Relaxed structures from a DFT study of SiH2Cl2 adsorbed on bare C54-TiSi2(001)

They can include metastable forms and reference structures, such as a clean host or a free molecule. Learned potentials proposed many of the starting structures, and made any amorphous part.

A slab (64 Si and 32 Ti atoms), relaxed in optB88-vdW with the first 48 atoms held:
96
Lattice="12.6778 0 0 -1.7814 12.6219 0 0 0 27.2808" pbc="T T F"
Si 5.014 0.257 5.052
Ti 2.265 0.789 5.052
Si 12.195 1.321 5.052
Si 9.545 1.835 5.052
Ti 6.797 2.366 5.052
Si 4.05 2.899 5.052
Si 1.398 3.412 5.052
Ti 11.329 3.945 5.052
Si 8.581 4.476 5.052
Si 5.93 4.99 5.052
Ti 3.183 5.522 5.052
Si 0.434 6.054 5.052
Si 10.462 6.568 5.052
Ti 7.714 7.1 5.052
Si 4.966 7.632 5.052
Si 2.316 8.146 5.052
Ti -0.433 8.677 5.052
Si 9.498 9.21 5.052
Si 6.847 9.723 5.052
Ti 4.099 10.256 5.052
Si 1.351 10.787 5.052
Si -1.299 11.3 5.052
Ti 8.631 11.833 5.052
Si 5.883 12.365 5.052
Ti 0 0 7.201
Si 9.93 0.532 7.201
Si 7.279 1.046 7.201
Ti 4.532 1.578 7.201
Si 1.783 2.11 7.201
Si 11.811 2.623 7.201
Ti 9.063 3.156 7.201
Si 6.315 3.688 7.201
Si 3.665 4.201 7.201
Ti 0.916 4.733 7.201
Si 10.847 5.265 7.201
Si 8.196 5.779 7.201
Ti 5.448 6.311 7.201
Si 2.701 6.843 7.201
Si 0.049 7.357 7.201
Ti 9.98 7.889 7.201
Si 7.231 8.421 7.201
Si 4.581 8.934 7.201
Ti 1.834 9.466 7.201
Si -0.914 9.999 7.201
Si 9.113 10.512 7.201
Ti 6.364 11.045 7.201
Si 3.617 11.576 7.201
Si 0.966 12.089 7.201
Ti 6.339 0.003 9.334
Ti 2.724 3.154 9.333
Ti -0.889 6.311 9.333
Ti 8.172 9.465 9.334
Si 3.582 0.591 9.375
Si 0.912 1.075 9.356
Ti 10.869 1.579 9.44
Si 8.153 2.078 9.357
Si 5.482 2.57 9.375
Si -0.033 3.742 9.382
Si 9.972 4.231 9.356
Ti 7.256 4.734 9.447
Si 4.538 5.237 9.356
Si 1.867 5.721 9.384
Si 9.03 6.902 9.379
Si 6.357 7.39 9.358
Ti 3.64 7.888 9.44
Si 0.925 8.387 9.355
Si 10.932 8.871 9.38
Si 5.417 10.059 9.385
Si 2.742 10.54 9.353
Ti 0.027 11.044 9.447
Si 9.988 11.546 9.355
Si 7.311 12.032 9.384
Si 11.389 0.028 11.511
Ti 8.685 0.734 11.479
Ti 0.377 2.419 11.48
Si 10.345 3.127 11.511
Si 7.809 3.188 11.514
Ti 5.091 3.899 11.475
Ti 9.426 5.57 11.475
Si 4.165 6.34 11.513
Si 6.703 6.277 11.515
Ti 1.467 7.052 11.479
Ti 5.823 8.733 11.481
Si 3.124 9.442 11.508
Si 0.583 9.5 11.512
Ti 10.54 10.208 11.473
Ti 2.189 11.878 11.47
Si -0.534 12.585 11.514
Si 5.887 1.198 11.584
Si 3.171 1.962 11.584
Si 2.317 4.31 11.608
Si -0.464 5.147 11.601
Si 11.352 7.497 11.588
Si 8.618 8.277 11.59
Si 7.767 10.617 11.611
Si 4.955 11.469 11.608
